Relaxed structures from a DFT study of As on Se's site in Ge4Se3S (P-1)

They can include metastable forms and reference structures, such as a clean host or a free molecule. Learned potentials proposed many of the starting structures, and made any amorphous part.

A periodic cell (AsGe32S8Se23, charge -1), relaxed in r2SCAN+rVV10:
64
Lattice="-11.7588 0.0165 -0.0215 3.5389 -2.9523 -10.8487 -3.7098 -11.5476 0.0072" pbc="T T T"
Ge -11.815 -13.321 -9.614
Ge -5.876 -13.45 -9.524
Ge -9.42 -10.521 -9.53
Ge -1.024 -7.721 -9.472
Ge -6.96 -7.649 -9.531
Ge -4.52 -4.791 -9.453
Ge -3.369 -10.623 -9.382
Ge 1.353 -4.773 -9.432
As -0.155 -10.84 -9.325
Se -8.38 -13.812 -9.232
Se -2.54 -13.793 -9.211
Se -5.924 -10.929 -9.246
Se -3.52 -8.084 -9.213
Se -9.452 -7.981 -9.228
Se -1.15 -5.152 -9.234
Se -7.03 -5.13 -9.228
S -8.874 -10.903 -7.124
S -4.052 -5.172 -7.077
S -9.948 -5.107 -7.072
Se -7.65 -2.184 -7.081
S -2.991 -10.922 -7.015
Se -6.511 -8.019 -7.032
Se -0.644 -7.994 -6.977
Se -1.763 -2.236 -7.014
Ge -6.487 -10.568 -6.776
Ge -0.56 -10.564 -6.846
Ge -8.851 -13.294 -6.739
Ge -2.954 -13.335 -6.703
Ge -4 -7.584 -6.721
Ge -9.885 -7.523 -6.719
Ge -1.669 -4.78 -6.75
Ge -7.563 -4.706 -6.74
Ge -10.236 -9.721 -4.18
Ge -8.995 -1.14 -4.198
Ge -4.372 -9.716 -4.122
Ge -7.85 -6.918 -4.143
Ge -2.044 -6.932 -4.127
Ge -5.43 -4.007 -4.138
Ge 0.429 -3.961 -4.131
Ge -3.119 -1.162 -4.147
Se -10.195 -12.254 -3.855
Se -11.275 -6.478 -3.851
Se -4.322 -12.26 -3.817
S -7.843 -9.339 -3.799
S -1.997 -9.335 -3.758
S -8.943 -3.556 -3.827
S -3.051 -3.576 -3.778
Se -5.364 -6.507 -3.741
Se -10.77 -9.349 -1.67
Se -8.357 -6.44 -1.657
Se -11.833 -3.567 -1.651
Se -5.986 -3.565 -1.662
Se -9.445 -0.656 -1.671
Se -4.889 -9.396 -1.615
Se -2.424 -6.451 -1.612
Se -3.585 -0.673 -1.644
Ge -13.283 -9.675 -1.404
Ge -7.419 -9.685 -1.424
Ge -8.495 -3.911 -1.449
Ge -2.592 -3.92 -1.401
Ge -10.853 -6.826 -1.323
Ge -6.081 -1.05 -1.345
Ge -0.171 -1.049 -1.293
Ge -4.871 -6.907 -1.076

A periodic cell (AsGe32S8Se23, charge +1), relaxed in r2SCAN+rVV10:
64
Lattice="-11.7588 0.0165 -0.0215 3.5389 -2.9523 -10.8487 -3.7098 -11.5476 0.0072" pbc="T T T"
Ge -0.244 -13.407 -10
Ge -5.811 -13.442 -9.563
Ge -7.026 -7.653 -9.613
Ge -4.514 -4.784 -9.489
Ge 1.34 -4.847 -9.454
Ge -9.308 -10.653 -9.396
Ge -1.06 -7.782 -9.393
Se -8.331 -13.786 -9.273
Se -5.818 -10.906 -9.261
Ge -3.288 -10.584 -9.298
Se -7.063 -5.101 -9.302
Se -2.591 -13.866 -9.21
Se -9.512 -8.072 -9.239
Se -3.553 -8.068 -9.196
Se -1.149 -5.246 -9.213
As -11.723 -11.235 -8.735
Se -11.262 -13.403 -7.302
S -8.7 -10.922 -7.07
Se -6.536 -7.942 -7.094
S -9.923 -5.152 -7.088
S -4.105 -5.127 -7.096
Se -1.734 -2.24 -7.039
S -3.05 -10.921 -6.914
Se -0.65 -7.965 -6.904
Ge -7.612 -4.614 -6.901
Ge -8.738 -13.31 -6.79
Ge -6.349 -10.491 -6.777
Ge -9.845 -7.594 -6.733
Ge -4.048 -7.518 -6.717
Ge -1.72 -4.777 -6.719
Ge 0.774 -1.815 -6.654
Ge -0.741 -10.441 -6.332
Ge -7.955 -6.894 -4.156
Ge -11.305 -3.971 -4.177
Ge -3.119 -1.162 -4.151
Ge -4.358 -9.762 -4.138
Ge -10.256 -9.719 -4.12
Ge -2.052 -6.917 -4.104
Ge -5.463 -3.925 -4.132
Ge -8.998 -1.128 -4.129
Se -10.196 -12.267 -3.853
Se -5.43 -6.491 -3.869
Se -4.302 -12.297 -3.836
S -7.874 -9.31 -3.826
S -1.99 -9.349 -3.76
Se -11.287 -6.506 -3.83
S -3.066 -3.569 -3.793
S -8.922 -3.545 -3.847
Se -8.356 -6.445 -1.663
Se -11.853 -3.603 -1.688
Se -3.559 -0.667 -1.661
Se -10.762 -9.357 -1.633
Se -4.93 -9.324 -1.623
Se -2.51 -6.466 -1.592
Se -5.967 -3.588 -1.637
Se -9.427 -0.68 -1.64
Ge -8.49 -3.911 -1.46
Ge -13.269 -9.701 -1.399
Ge -7.462 -9.682 -1.448
Ge -5.025 -6.772 -1.374
Ge -2.623 -3.925 -1.422
Ge -6.047 -1.059 -1.354
Ge -10.852 -6.819 -1.318
Ge -0.171 -1.102 -1.343

A periodic cell (AsGe32S8Se23, atomic moments summing to 0.7 μB), relaxed in r2SCAN+rVV10:
64
Lattice="-11.7588 0.0165 -0.0215 3.5389 -2.9523 -10.8487 -3.7098 -11.5476 0.0072" pbc="T T T"
Ge -11.862 -13.3 -9.644
Ge -6.98 -7.636 -9.565
Ge -5.876 -13.461 -9.523
Ge -9.455 -10.498 -9.529
Ge -4.519 -4.792 -9.471
Ge -1.014 -7.779 -9.399
Ge 1.357 -4.789 -9.416
Se -8.383 -13.815 -9.25
Se -5.911 -10.941 -9.254
Ge -3.345 -10.635 -9.323
Se -2.561 -13.798 -9.21
As -0.198 -10.816 -9.223
Se -3.512 -8.108 -9.219
Se -9.48 -7.968 -9.231
Se -1.135 -5.205 -9.225
Se -7.035 -5.121 -9.241
S -8.889 -10.898 -7.131
Se -6.514 -8.005 -7.062
S -4.055 -5.179 -7.094
S -9.949 -5.108 -7.057
Se -7.64 -2.159 -7.106
S -3.006 -10.946 -6.967
Se -1.754 -2.247 -7.016
Se -0.642 -7.995 -6.913
Ge -8.847 -13.291 -6.767
Ge -12.345 -10.553 -6.768
Ge -6.509 -10.554 -6.791
Ge -7.565 -4.687 -6.756
Ge -4.003 -7.588 -6.728
Ge -9.871 -7.526 -6.705
Ge -1.676 -4.798 -6.74
Ge 0.764 -1.824 -6.687
Ge -10.258 -9.718 -4.151
Ge -3.116 -1.166 -4.153
Ge -9 -1.125 -4.168
Ge -4.351 -9.74 -4.127
Ge -7.905 -6.913 -4.14
Ge -2.023 -6.942 -4.116
Ge -11.313 -3.957 -4.145
Ge -5.436 -3.966 -4.134
Se -10.195 -12.26 -3.864
Se -4.315 -12.284 -3.807
S -7.859 -9.33 -3.82
Se -11.259 -6.499 -3.84
Se -5.389 -6.502 -3.829
S -8.928 -3.552 -3.828
S -3.049 -3.579 -3.786
S -1.981 -9.347 -3.746
Se -3.567 -0.669 -1.654
Se -10.763 -9.353 -1.645
Se -4.91 -9.36 -1.638
Se -2.455 -6.454 -1.613
Se -8.327 -6.449 -1.644
Se -11.831 -3.581 -1.649
Se -5.961 -3.579 -1.646
Se -9.429 -0.676 -1.648
Ge -7.437 -9.681 -1.45
Ge -8.479 -3.912 -1.455
Ge -13.281 -9.691 -1.39
Ge -2.594 -3.917 -1.412
Ge -6.057 -1.05 -1.363
Ge -10.829 -6.828 -1.314
Ge -4.953 -6.841 -1.292
Ge -0.159 -1.069 -1.291

A periodic cell (AsGe32S8Se23, charge -1), relaxed in r2SCAN+rVV10:
64
Lattice="-11.7588 0.0165 -0.0215 3.5389 -2.9523 -10.8487 -3.7098 -11.5476 0.0072" pbc="T T T"
Ge -11.753 -13.437 -9.587
Ge -4.573 -4.762 -9.574
Ge -5.862 -13.442 -9.538
Ge -9.321 -10.578 -9.474
Ge -6.965 -7.658 -9.549
Ge -1.069 -7.652 -9.525
Ge 1.363 -4.792 -9.462
Ge -3.421 -10.583 -9.431
Se -8.364 -13.791 -9.244
Se -2.48 -13.816 -9.188
Se -5.941 -10.911 -9.227
Se -0.074 -10.924 -9.212
Se -3.56 -8.054 -9.221
Se -9.457 -8.039 -9.237
Se -7.07 -5.133 -9.233
Se -1.158 -5.129 -9.219
S -8.857 -10.929 -7.081
S -9.949 -5.139 -7.088
S -4.089 -5.14 -7.134
Se -7.612 -2.218 -7.081
S -2.977 -10.923 -7.047
Se -6.537 -7.999 -7.041
Se -0.651 -8.007 -7.021
Se -1.745 -2.22 -7.035
Ge -8.812 -13.342 -6.73
Ge -12.355 -10.537 -6.716
Ge -6.479 -10.541 -6.732
Ge -9.897 -7.545 -6.734
Ge -4.023 -7.533 -6.734
Ge -1.719 -4.757 -6.738
Ge -7.567 -4.742 -6.734
Ge -2.925 -13.328 -6.65
Ge -10.227 -9.727 -4.152
Ge -4.339 -9.748 -4.13
Ge -2.048 -6.953 -4.132
Ge -7.925 -6.916 -4.136
Ge 0.426 -3.971 -4.127
Ge -5.472 -3.926 -4.134
Ge -3.128 -1.121 -4.126
Ge -9.047 -1.108 -4.023
Se -10.199 -12.264 -3.883
Se -11.287 -6.499 -3.866
Se -4.316 -12.275 -3.809
S -1.968 -9.354 -3.769
S -7.839 -9.335 -3.813
Se -5.408 -6.468 -3.84
S -8.954 -3.563 -3.834
S -3.093 -3.54 -3.797
Se -10.732 -9.366 -1.661
Se -11.861 -3.594 -1.659
Se -4.876 -9.358 -1.641
Se -8.367 -6.431 -1.649
Se -2.492 -6.442 -1.64
Se -6.026 -3.538 -1.644
As -9.364 -0.744 -1.559
Se -3.592 -0.656 -1.641
Ge -8.545 -3.858 -1.465
Ge -13.247 -9.788 -1.391
Ge -7.405 -9.677 -1.428
Ge -10.848 -6.847 -1.361
Ge -2.614 -3.91 -1.425
Ge -6.125 -1.004 -1.38
Ge -4.979 -6.834 -1.331
Ge -0.084 -1.072 -1.284

A periodic cell (AsGe32S8Se23, charge +1), relaxed in r2SCAN+rVV10:
64
Lattice="-11.7588 0.0165 -0.0215 3.5389 -2.9523 -10.8487 -3.7098 -11.5476 0.0072" pbc="T T T"
Ge -11.787 -13.371 -9.614
Ge -5.82 -13.435 -9.479
Ge -9.31 -10.578 -9.457
Ge -6.958 -7.733 -9.534
Ge -1.105 -7.655 -9.512
Ge -3.45 -10.537 -9.437
Ge -4.445 -4.832 -9.401
Ge 1.333 -4.804 -9.409
Se -8.338 -13.835 -9.275
Se -6.995 -5.183 -9.257
Se -2.5 -13.801 -9.223
Se -5.956 -10.912 -9.226
Se -0.084 -10.898 -9.205
Se -9.465 -8.047 -9.219
Se -3.601 -8.009 -9.198
Se -1.192 -5.12 -9.197
S -8.85 -10.95 -7.087
S -2.994 -10.929 -7.058
S -9.958 -5.131 -7.057
Se -7.551 -2.248 -7.086
Se -6.541 -7.983 -7.028
Se -0.662 -7.987 -7.008
S -4.076 -5.131 -7.03
Se -1.702 -2.185 -6.96
Ge -8.731 -13.368 -6.803
Ge -2.893 -13.329 -6.746
Ge -6.462 -10.532 -6.736
Ge -0.621 -10.524 -6.722
Ge -9.904 -7.561 -6.713
Ge -4.027 -7.559 -6.691
Ge -7.574 -4.781 -6.738
Ge -1.682 -4.741 -6.704
Ge -8.731 -1.349 -4.602
Ge -10.203 -9.75 -4.165
Ge 0.443 -3.981 -4.173
Ge -4.366 -9.712 -4.065
Ge -7.955 -6.909 -4.116
Ge -2.12 -6.794 -4.121
Ge -5.485 -3.953 -4.102
Se -9.954 -12.317 -3.894
Se -11.337 -6.493 -3.87
S -8.877 -3.686 -3.945
Ge -3.188 -1.118 -3.926
S -7.859 -9.318 -3.758
S -2.048 -9.179 -3.832
Se -5.442 -6.494 -3.811
S -3.105 -3.473 -3.733
Se -3.88 -12.154 -3.557
As -9.814 -0.612 -2.214
Se -10.835 -9.426 -1.703
Se -4.926 -9.312 -1.586
Se -8.418 -6.396 -1.626
Se -2.527 -6.413 -1.611
Se -11.836 -3.686 -1.649
Se -5.995 -3.597 -1.622
Ge -13.391 -9.682 -1.532
Ge -8.544 -3.842 -1.544
Se -3.606 -0.642 -1.476
Ge -7.457 -9.621 -1.369
Ge -10.913 -6.875 -1.357
Ge -6.123 -1.072 -1.359
Ge -5.028 -6.784 -1.294
Ge -2.605 -3.919 -1.348
Ge -11.793 -1.295 -0.826

A periodic cell (AsGe32S8Se23, atomic moments summing to 0.7 μB), relaxed in r2SCAN+rVV10:
64
Lattice="-11.7588 0.0165 -0.0215 3.5389 -2.9523 -10.8487 -3.7098 -11.5476 0.0072" pbc="T T T"
Ge -11.776 -13.425 -9.584
Ge -4.586 -4.749 -9.562
Ge -5.863 -13.435 -9.512
Ge -9.343 -10.56 -9.483
Ge -6.981 -7.659 -9.547
Ge -1.085 -7.651 -9.501
Ge -3.428 -10.572 -9.419
Ge 1.332 -4.784 -9.445
Se -8.376 -13.776 -9.266
Se -9.479 -8.02 -9.253
Se -7.085 -5.126 -9.256
Se -2.509 -13.801 -9.207
Se -5.947 -10.901 -9.241
Se -0.097 -10.911 -9.22
Se -3.58 -8.037 -9.243
Se -1.191 -5.121 -9.233
S -8.872 -10.909 -7.094
S -9.977 -5.126 -7.077
S -4.1 -5.131 -7.123
Se -7.639 -2.202 -7.084
S -2.997 -10.919 -7.037
Se -6.548 -7.981 -7.039
Se -0.669 -8.003 -6.997
Se -1.767 -2.209 -7.011
Ge -8.833 -13.329 -6.757
Ge -4.03 -7.528 -6.751
Ge -7.589 -4.732 -6.757
Ge -2.94 -13.329 -6.674
Ge -12.368 -10.542 -6.724
Ge -6.49 -10.529 -6.746
Ge -9.908 -7.541 -6.748
Ge -1.732 -4.758 -6.745
Ge -10.23 -9.691 -4.156
Ge -4.317 -9.763 -4.121
Ge -2.032 -6.976 -4.127
Ge -7.911 -6.897 -4.148
Ge 0.412 -3.955 -4.134
Ge -5.449 -3.933 -4.148
Ge -3.103 -1.14 -4.102
Ge -9.047 -1.09 -4.03
Se -10.196 -12.242 -3.945
Se -11.276 -6.491 -3.877
S -8.956 -3.54 -3.888
Se -4.292 -12.291 -3.783
S -1.942 -9.385 -3.766
S -7.844 -9.318 -3.818
Se -5.397 -6.47 -3.833
S -3.071 -3.558 -3.776
Se -8.364 -6.401 -1.653
Se -6.025 -3.519 -1.661
Se -10.713 -9.351 -1.645
Se -4.873 -9.362 -1.633
Se -2.473 -6.469 -1.623
Se -11.836 -3.612 -1.641
Se -3.599 -0.653 -1.625
Ge -8.542 -3.832 -1.533
Ge -6.137 -0.992 -1.463
As -9.329 -0.756 -1.546
Ge -13.207 -9.786 -1.386
Ge -7.4 -9.672 -1.438
Ge -10.841 -6.819 -1.37
Ge -2.597 -3.942 -1.399
Ge -4.967 -6.844 -1.322
Ge -0.052 -1.107 -1.249

A periodic cell (AsGe32S8Se23, charge -1), relaxed in r2SCAN+rVV10:
64
Lattice="-11.7588 0.0165 -0.0215 3.5389 -2.9523 -10.8487 -3.7098 -11.5476 0.0072" pbc="T T T"
Ge -5.879 -13.467 -9.484
Ge -1.077 -7.692 -9.504
Ge -6.964 -7.61 -9.524
Ge 1.341 -4.816 -9.451
Ge -11.71 -13.46 -9.426
Ge -3.423 -10.596 -9.436
Ge -9.301 -10.542 -9.444
Ge -4.571 -4.761 -9.443
Se -2.49 -13.829 -9.274
Se -0.06 -10.913 -9.262
Se -8.378 -13.794 -9.172
Se -5.939 -10.934 -9.205
Se -3.572 -8.067 -9.211
Se -9.456 -8.002 -9.235
Se -1.183 -5.162 -9.226
Se -7.071 -5.105 -9.171
S -2.924 -10.991 -7.075
S -8.874 -10.881 -7.065
S -4.08 -5.159 -7.068
S -10.012 -5.117 -7.079
Se -6.526 -7.993 -7.024
Se -0.641 -8.017 -7.009
Se -1.695 -2.249 -7.006
As -7.691 -2.129 -6.933
Ge -12.299 -10.587 -6.803
Ge 0.859 -1.858 -6.793
Ge -8.906 -13.305 -6.659
Ge -6.494 -10.527 -6.721
Ge -4.012 -7.565 -6.708
Ge -9.903 -7.519 -6.732
Ge -1.688 -4.783 -6.731
Ge -7.63 -4.641 -6.658
Ge -8.901 -1.23 -4.44
Ge -7.924 -6.91 -4.185
Ge -5.449 -3.938 -4.159
Ge -3.126 -1.13 -4.173
Ge -10.233 -9.727 -4.143
Ge -4.349 -9.748 -4.137
Ge -2.05 -6.952 -4.135
Ge 0.425 -3.971 -4.129
Se -5.41 -6.48 -3.856
Se -10.153 -12.266 -3.843
Se -4.318 -12.269 -3.811
S -7.851 -9.333 -3.811
S -1.979 -9.344 -3.764
Se -11.295 -6.502 -3.842
S -8.939 -3.609 -3.848
S -3.07 -3.546 -3.806
Se -4.898 -9.341 -1.661
Se -8.352 -6.436 -1.653
Se -11.849 -3.567 -1.658
Se -5.991 -3.568 -1.659
Se -9.425 -0.682 -1.739
Se -10.754 -9.358 -1.649
Se -2.481 -6.437 -1.639
Se -3.577 -0.66 -1.64
Ge -8.509 -3.897 -1.457
Ge -13.28 -9.743 -1.399
Ge -7.417 -9.679 -1.432
Ge -2.613 -3.904 -1.432
Ge -10.841 -6.832 -1.335
Ge -4.98 -6.822 -1.348
Ge -6.074 -1.038 -1.326
Ge -0.126 -1.04 -1.307

A periodic cell (AsGe32S8Se23, charge +1), relaxed in r2SCAN+rVV10:
64
Lattice="-11.7588 0.0165 -0.0215 3.5389 -2.9523 -10.8487 -3.7098 -11.5476 0.0072" pbc="T T T"
Ge -11.914 -13.3 -9.864
Ge -3.475 -10.614 -9.45
Ge -6.912 -7.749 -9.533
Ge -1.06 -7.695 -9.521
Ge 1.374 -4.825 -9.452
Ge -9.329 -10.571 -9.421
Ge -4.514 -4.805 -9.396
Se -2.591 -13.816 -9.306
Ge -6.133 -13.468 -9.282
Se -0.14 -10.839 -9.329
Se -6.011 -10.981 -9.167
Se -3.565 -8.077 -9.231
Se -9.427 -8.037 -9.25
Se -6.977 -5.243 -9.245
Se -1.134 -5.154 -9.201
Se -8.715 -13.905 -8.952
As -7.271 -2.246 -7.474
S -2.987 -10.965 -7.086
S -9.891 -5.101 -7.111
S -8.91 -10.77 -6.993
Se -0.611 -8.05 -7.015
Se -6.496 -7.996 -7.022
S -4.026 -5.203 -7.045
Se -1.698 -2.25 -6.91
Ge -2.846 -13.366 -6.819
Ge -0.583 -10.618 -6.839
Ge -7.483 -4.718 -6.774
Ge -6.519 -10.495 -6.655
Ge -3.967 -7.614 -6.722
Ge -9.847 -7.53 -6.746
Ge -1.64 -4.822 -6.7
Ge -8.979 -13.033 -6.106
Ge -4.328 -9.768 -4.17
Ge -7.919 -6.884 -4.168
Ge -2.017 -6.936 -4.154
Ge -5.385 -3.971 -4.15
Ge -12.809 -12.645 -4.112
Ge -10.285 -9.62 -4.109
Ge -11.323 -3.942 -4.142
Ge -3.06 -1.176 -4.11
Se -10.26 -12.195 -3.861
Se -5.387 -6.496 -3.863
Se -4.261 -12.296 -3.797
S -1.963 -9.365 -3.798
S -7.891 -9.304 -3.803
Se -11.262 -6.486 -3.848
S -3.01 -3.582 -3.776
S -8.927 -3.51 -3.848
Se -4.93 -9.337 -1.686
Se -8.35 -6.416 -1.661
Se -5.946 -3.566 -1.68
Se -10.787 -9.334 -1.604
Se -2.455 -6.479 -1.648
Se -11.807 -3.586 -1.643
Se -9.402 -0.66 -1.619
Se -3.542 -0.674 -1.633
Ge -8.476 -3.885 -1.477
Ge -13.306 -9.665 -1.443
Ge -7.447 -9.674 -1.439
Ge -4.968 -6.807 -1.355
Ge -2.571 -3.949 -1.396
Ge -10.847 -6.794 -1.335
Ge -6.018 -1.069 -1.331
Ge -0.132 -1.077 -1.283

A periodic cell (AsGe32S8Se23, atomic moments summing to 0.7 μB), relaxed in r2SCAN+rVV10:
64
Lattice="-11.7588 0.0165 -0.0215 3.5389 -2.9523 -10.8487 -3.7098 -11.5476 0.0072" pbc="T T T"
Ge -5.911 -13.452 -9.487
Ge -3.452 -10.589 -9.464
Ge -9.314 -10.547 -9.45
Ge -1.081 -7.695 -9.514
Ge -6.974 -7.597 -9.517
Ge 1.343 -4.832 -9.459
Se -2.503 -13.834 -9.354
Ge -11.736 -13.453 -9.419
Ge -4.583 -4.752 -9.445
Se -0.08 -10.916 -9.328
Se -1.175 -5.159 -9.264
Se -8.412 -13.78 -9.171
Se -5.969 -10.918 -9.207
Se -3.578 -8.061 -9.229
Se -9.468 -8.007 -9.249
Se -7.082 -5.08 -9.159
S -2.936 -10.998 -7.101
S -8.915 -10.861 -7.062
S -4.073 -5.15 -7.074
S -10.028 -5.112 -7.082
Se -6.546 -7.981 -7.018
Se -0.657 -8.042 -7.015
Se -1.703 -2.254 -7.015
Ge -2.856 -13.412 -6.864
Ge -12.307 -10.611 -6.859
As -7.731 -2.13 -6.935
Ge -1.681 -4.792 -6.761
Ge -8.939 -13.268 -6.654
Ge -6.525 -10.51 -6.715
Ge -4.025 -7.559 -6.726
Ge -9.924 -7.528 -6.737
Ge -7.668 -4.656 -6.64
Ge -8.9 -1.233 -4.344
Ge -4.332 -9.755 -4.166
Ge -7.917 -6.898 -4.165
Ge -5.437 -3.93 -4.156
Ge -3.1 -1.143 -4.169
Ge -10.241 -9.709 -4.14
Ge -2.026 -6.959 -4.146
Ge 0.433 -3.976 -4.136
Se -10.143 -12.262 -3.86
Se -11.267 -6.502 -3.861
Se -5.394 -6.469 -3.884
S -8.92 -3.626 -3.856
Se -4.283 -12.284 -3.838
S -1.96 -9.363 -3.781
S -7.858 -9.328 -3.838
S -3.048 -3.557 -3.825
Se -4.89 -9.351 -1.693
Se -2.474 -6.443 -1.655
Se -11.824 -3.576 -1.651
Se -5.967 -3.578 -1.657
Se -9.409 -0.699 -1.701
Se -3.563 -0.668 -1.652
Se -10.749 -9.374 -1.634
Se -8.347 -6.45 -1.637
Ge -7.403 -9.676 -1.462
Ge -8.488 -3.905 -1.467
Ge -2.592 -3.907 -1.45
Ge -13.272 -9.743 -1.421
Ge -4.975 -6.826 -1.381
Ge -10.841 -6.843 -1.347
Ge -6.058 -1.047 -1.347
Ge -0.122 -1.048 -1.334

A periodic cell (AsGe32S8Se23, charge +1), relaxed in r2SCAN+rVV10:
64
Lattice="-11.7588 0.0165 -0.0215 3.5389 -2.9523 -10.8487 -3.7098 -11.5476 0.0072" pbc="T T T"
Ge -11.767 -13.675 -9.71
Ge -5.801 -13.448 -9.569
Ge -7.022 -7.735 -9.61
Ge -1.103 -7.731 -9.492
Ge 1.295 -4.855 -9.507
Ge -4.514 -4.795 -9.506
Ge -9.266 -10.716 -9.369
Ge -3.305 -10.553 -9.366
Se -8.32 -13.793 -9.285
Se -5.831 -10.906 -9.27
Se -9.511 -8.138 -9.254
Se -7.066 -5.161 -9.341
Se -2.481 -13.883 -9.235
Se -3.587 -8.038 -9.218
Se -1.197 -5.203 -9.22
Se -11.687 -11.328 -8.7
As -11.261 -13.415 -7.112
S -8.683 -10.961 -7.053
Se -6.552 -7.962 -7.102
S -9.928 -5.168 -7.139
S -4.137 -5.108 -7.115
Se -1.706 -2.216 -7.061
S -3.052 -10.929 -6.963
Se -0.656 -7.932 -6.975
Ge -7.659 -4.533 -6.994
Ge -8.733 -13.358 -6.787
Ge -6.334 -10.509 -6.77
Ge -9.865 -7.604 -6.762
Ge -2.897 -13.359 -6.682
Ge -4.067 -7.502 -6.73
Ge -1.745 -4.748 -6.719
Ge -0.86 -10.316 -6.085
Ge -4.431 -9.737 -4.161
Ge -7.948 -6.907 -4.194
Ge -2.057 -6.861 -4.159
Ge -11.299 -3.961 -4.215
Ge -5.467 -3.921 -4.166
Ge -8.945 -1.167 -4.232
Ge -3.13 -1.157 -4.186
Ge -10.215 -9.747 -4.146
Se -10.161 -12.285 -3.858
Se -4.318 -12.275 -3.87
S -2.012 -9.316 -3.852
Se -11.289 -6.496 -3.871
Se -5.424 -6.489 -3.905
S -8.91 -3.567 -3.885
S -7.847 -9.324 -3.844
S -3.072 -3.569 -3.836
Se -10.751 -9.359 -1.681
Se -4.886 -9.341 -1.666
Se -8.365 -6.446 -1.695
Se -11.856 -3.572 -1.731
Se -5.967 -3.593 -1.658
Se -9.43 -0.681 -1.719
Se -3.553 -0.672 -1.674
Se -2.502 -6.464 -1.65
Ge -13.254 -9.727 -1.453
Ge -7.407 -9.685 -1.455
Ge -8.491 -3.91 -1.487
Ge -2.621 -3.921 -1.467
Ge -10.854 -6.82 -1.365
Ge -5.011 -6.805 -1.414
Ge -0.175 -1.066 -1.392
Ge -6.04 -1.064 -1.345

A periodic cell (AsGe32S8Se23, charge +1), relaxed in r2SCAN+rVV10:
64
Lattice="-11.7588 0.0165 -0.0215 3.5389 -2.9523 -10.8487 -3.7098 -11.5476 0.0072" pbc="T T T"
Ge -11.781 -13.645 -9.718
Ge -7.019 -7.691 -9.609
Ge -5.808 -13.446 -9.537
Ge 1.299 -4.861 -9.487
Ge -4.523 -4.775 -9.483
Ge -9.28 -10.66 -9.38
Ge -3.322 -10.573 -9.356
Ge -1.081 -7.751 -9.446
Se -7.074 -5.126 -9.287
Se -2.49 -13.885 -9.229
Se -8.326 -13.78 -9.25
Se -5.843 -10.911 -9.241
Se -9.503 -8.089 -9.235
Se -3.565 -8.059 -9.188
Se -1.19 -5.221 -9.202
Se -11.712 -11.24 -8.784
As -11.297 -13.416 -7.138
S -8.72 -10.929 -7.051
Se -6.549 -7.953 -7.096
S -9.938 -5.146 -7.108
S -4.133 -5.111 -7.096
S -3.017 -10.957 -6.961
Se -1.701 -2.232 -7.038
Se -0.641 -7.954 -6.944
Ge -7.679 -4.492 -6.946
Ge -8.785 -13.321 -6.765
Ge -6.365 -10.493 -6.747
Ge -9.851 -7.584 -6.735
Ge -4.066 -7.506 -6.703
Ge -1.741 -4.758 -6.702
Ge 0.836 -1.838 -6.683
Ge -0.769 -10.403 -6.219
Ge -7.949 -6.886 -4.167
Ge 0.435 -3.966 -4.153
Ge -5.477 -3.921 -4.151
Ge -3.137 -1.155 -4.166
Ge -8.99 -1.139 -4.161
Ge -10.228 -9.726 -4.124
Ge -4.384 -9.747 -4.148
Ge -2.043 -6.897 -4.136
Se -5.425 -6.484 -3.881
Se -10.192 -12.268 -3.838
Se -4.321 -12.284 -3.842
S -7.854 -9.304 -3.829
S -1.981 -9.337 -3.808
Se -11.283 -6.488 -3.839
S -3.082 -3.567 -3.818
S -8.938 -3.543 -3.848
Se -10.751 -9.354 -1.651
Se -4.89 -9.341 -1.658
Se -8.361 -6.438 -1.668
Se -11.876 -3.569 -1.69
Se -9.439 -0.675 -1.664
Se -3.56 -0.665 -1.658
Se -2.501 -6.467 -1.626
Se -5.98 -3.582 -1.645
Ge -8.496 -3.901 -1.46
Ge -13.266 -9.7 -1.429
Ge -7.411 -9.676 -1.447
Ge -5.006 -6.81 -1.389
Ge -2.642 -3.926 -1.448
Ge -0.192 -1.059 -1.362
Ge -10.848 -6.819 -1.335
Ge -6.049 -1.055 -1.333

A periodic cell (AsGe32S8Se23, atomic moments summing to 0.7 μB), relaxed in r2SCAN+rVV10:
64
Lattice="-11.7588 0.0165 -0.0215 3.5389 -2.9523 -10.8487 -3.7098 -11.5476 0.0072" pbc="T T T"
Ge -11.731 -13.468 -9.45
Ge -5.897 -13.477 -9.477
Ge -1.073 -7.728 -9.513
Ge -6.958 -7.623 -9.5
Ge 1.357 -4.855 -9.455
Ge -9.289 -10.57 -9.446
Ge -3.432 -10.613 -9.449
Ge -4.556 -4.785 -9.417
Se -2.491 -13.856 -9.331
Se -0.056 -10.942 -9.317
Se -5.947 -10.943 -9.186
Se -3.574 -8.085 -9.214
Se -9.451 -8.033 -9.237
Se -1.165 -5.195 -9.246
Se -8.394 -13.816 -9.141
Se -7.055 -5.112 -9.138
S -2.918 -11.024 -7.083
S -8.891 -10.886 -7.057
S -4.059 -5.185 -7.054
S -10.015 -5.135 -7.081
Se -0.634 -8.058 -7.013
Se -6.523 -8.007 -7.007
Se -1.684 -2.274 -7.006
As -7.723 -2.139 -6.979
Ge -12.293 -10.635 -6.853
Ge 0.875 -1.886 -6.847
Ge -6.504 -10.54 -6.701
Ge -9.905 -7.551 -6.728
Ge -4.003 -7.592 -6.709
Ge -1.667 -4.813 -6.748
Ge -8.932 -13.29 -6.622
Ge -7.657 -4.662 -6.623
Ge -4.314 -9.78 -4.166
Ge -7.914 -6.93 -4.161
Ge -5.427 -3.969 -4.154
Ge -8.945 -1.207 -4.232
Ge -3.09 -1.18 -4.175
Ge -10.238 -9.732 -4.131
Ge -2.016 -6.98 -4.146
Ge -11.321 -3.976 -4.137
Se -5.394 -6.507 -3.861
Se -10.161 -12.283 -3.841
Se -4.271 -12.315 -3.838
S -7.856 -9.358 -3.813
S -1.94 -9.389 -3.784
Se -11.262 -6.522 -3.845
S -8.923 -3.607 -3.812
S -3.038 -3.588 -3.816
Se -4.879 -9.374 -1.699
Se -2.457 -6.472 -1.657
Se -5.958 -3.605 -1.653
Se -9.4 -0.704 -1.669
Se -3.533 -0.702 -1.66
Se -10.75 -9.372 -1.63
Se -8.335 -6.471 -1.634
Se -11.83 -3.588 -1.643
Ge -13.272 -9.735 -1.42
Ge -7.39 -9.713 -1.443
Ge -4.957 -6.854 -1.361
Ge -8.477 -3.936 -1.43
Ge -2.596 -3.937 -1.437
Ge -10.834 -6.843 -1.334
Ge -6.027 -1.075 -1.337
Ge -0.126 -1.064 -1.332
